Relaxed crystal structures

Y2Cu9Al8 (R-3m), relaxed in PBE:
{"group": "R-3m", "cell": {"a": 8.838, "c": 12.731}, "sites": [["Y", "6c", 0, 0, 0.3427], ["Al", "6c", 0, 0, 0.0993], ["Cu", "9d", 0.5, 0, 0.5], ["Cu", "18f", 0.2939, 0, 0], ["Al", "18h", 0.5027, 0.4973, 0.1495]]}

Y2Cu6Be11 (R-3m), relaxed in PBE:
{"group": "R-3m", "cell": {"a": 8.11, "c": 11.356}, "sites": [["Y", "6c", 0, 0, 0.3501], ["Be", "6c", 0, 0, 0.0928], ["Be", "9d", 0.5, 0, 0.5], ["Be", "18f", 0.2712, 0, 0], ["Cu", "18h", 0.5099, 0.4901, 0.1493]]}

Y2Cu5Be12 (R3m), relaxed in PBE:
{"group": "R3m", "cell": {"a": 7.986, "c": 11.576}, "sites": [["Y", "3a", 0, 0, 0.35], ["Y", "3a", 0, 0, 0.662], ["Cu", "3a", 0, 0, 0.1107], ["Cu", "3a", 0, 0, 0.9083], ["Be", "9b", 0.5022, 0.4978, 0.5061], ["Be", "18c", 0.2793, -0.0008, 0.0054], ["Cu", "9b", 0.4992, 0.5008, 0.161], ["Be", "9b", 0.4944, 0.5056, 0.844]]}

Y2Cu3Be14 (R3m), relaxed in PBE:
{"group": "R3m", "cell": {"a": 7.867, "c": 11.497}, "sites": [["Y", "3a", 0, 0, 0.35], ["Y", "3a", 0, 0, 0.6679], ["Be", "3a", 0, 0, 0.1061], ["Be", "3a", 0, 0, 0.9203], ["Be", "9b", 0.503, 0.497, 0.5115], ["Be", "18c", 0.275, -0.0012, 0.0107], ["Cu", "9b", 0.5031, 0.4969, 0.1679], ["Be", "9b", 0.4938, 0.5062, 0.8468]]}

YZr2Cu4Si4 (Immm), relaxed in PBE:
{"group": "Immm", "cell": {"a": 13.241, "b": 6.566, "c": 3.969}, "sites": [["Y", "2d", 0.5, 0, 0.5], ["Zr", "4e", 0.1242, 0, 0], ["Cu", "8n", 0.3289, 0.192, 0], ["Si", "4f", 0.2203, 0.5, 0], ["Si", "4h", 0, 0.1827, 0.5]]}

YScCu4Si4 (P4/mmm), relaxed in PBE:
{"group": "P4/mmm", "cell": {"a": 3.915, "c": 10.009}, "sites": [["Y", "1a", 0, 0, 0], ["Sc", "1d", 0.5, 0.5, 0.5], ["Cu", "4i", 0, 0.5, 0.2534], ["Si", "2g", 0, 0, 0.3855], ["Si", "2h", 0.5, 0.5, 0.1175]]}

Y2Cu6Be9Al2 (R-3m), relaxed in PBE:
{"group": "R-3m", "cell": {"a": 8.271, "c": 11.684}, "sites": [["Y", "6c", 0, 0, 0.3524], ["Al", "6c", 0, 0, 0.1051], ["Be", "9d", 0.5, 0, 0.5], ["Be", "18f", 0.2817, 0, 0], ["Cu", "18h", 0.5054, 0.4946, 0.1495]]}

Y2Cu5Be12 (Cm), relaxed in PBE:
{"group": "Cm", "cell": {"a": 8.906, "b": 8.014, "c": 6.006, "beta": 97.59}, "sites": [["Y", "2a", 0.347, 0, 0.653], ["Y", "2a", 0.6498, 0, 0.3456], ["Be", "2a", 0.0977, 0, 0.9141], ["Be", "2a", 0.9067, 0, 0.091], ["Be", "2a", -0.0075, 0, 0.4896], ["Be", "4b", 0.2472, 0.2447, -0.0068], ["Be", "4b", -0.0026, 0.2739, -0.0046], ["Be", "4b", 0.1325, 0.1359, 0.2678], ["Be", "4b", 0.8611, 0.1365, 0.7242], ["Cu", "2a", 0.6598, 0, 0.8653], ["Cu", "4b", 0.3915, 0.2545, 0.3296], ["Be", "2a", 0.3321, 0, 0.1375], ["Cu", "4b", 0.599, 0.2657, 0.6542]]}
